Relaxed crystal structures

Sr2OTe (P4/nmm), relaxed in r2SCAN+rVV10:
{"group": "P4/nmm", "origin": 2, "cell": {"a": 4.76, "c": 9.461}, "sites": [["Sr", "2a", 0.75, 0.25, 0], ["Sr", "2c", 0.25, 0.25, 0.3312], ["O", "2c", 0.25, 0.25, 0.0826], ["Te", "2c", 0.25, 0.25, 0.6928]]}

Ba2TeO5 (C2/c), relaxed in r2SCAN+rVV10:
{"group": "C2/c", "cell": {"a": 12.988, "b": 6.076, "c": 7.633, "beta": 123.31}, "sites": [["Ba", "8f", 0.1629, 0.497, 0.4788], ["Te", "4a", 0, 0, 0], ["O", "4e", 0, 0.8728, 0.25], ["O", "8f", 0.0546, 0.2807, 0.1244], ["O", "8f", 0.1668, 0.0968, 0.6265]]}

Ba2TeO5 (Pnma), relaxed in r2SCAN+rVV10:
{"group": "Pnma", "cell": {"a": 7.378, "b": 5.743, "c": 11.528}, "sites": [["Ba", "4c", 0.1642, 0.25, 0.4192], ["Ba", "4c", 0.4834, 0.25, 0.7202], ["Te", "4c", 0.1716, 0.25, 0.0661], ["O", "4a", 0, 0, 0], ["O", "8d", 0.3211, 0.0046, 0.1184], ["O", "4c", 0.0197, 0.25, 0.1965], ["O", "4c", 0.2827, 0.25, 0.9152]]}

ZnTeO4 (P2/c), relaxed in r2SCAN+rVV10:
{"group": "P2/c", "cell": {"a": 4.68, "b": 5.634, "c": 5.029, "beta": 93.79}, "sites": [["Zn", "2e", 0, 0.1558, 0.25], ["Te", "2f", 0.5, 0.6651, 0.25], ["O", "4g", 0.2407, 0.1219, 0.5918], ["O", "4g", 0.2803, 0.3966, 0.0636]]}

ZnTeO4 (P21/c), relaxed in r2SCAN+rVV10:
{"group": "P2_1/c", "cell": {"a": 6.156, "b": 4.679, "c": 5.551, "beta": 123.09}, "sites": [["Te", "2a", 0, 0, 0], ["Zn", "2b", 0.5, 0, 0], ["O", "4e", 0.1457, 0.2731, 0.3217], ["O", "4e", 0.678, 0.3198, 0.3158]]}
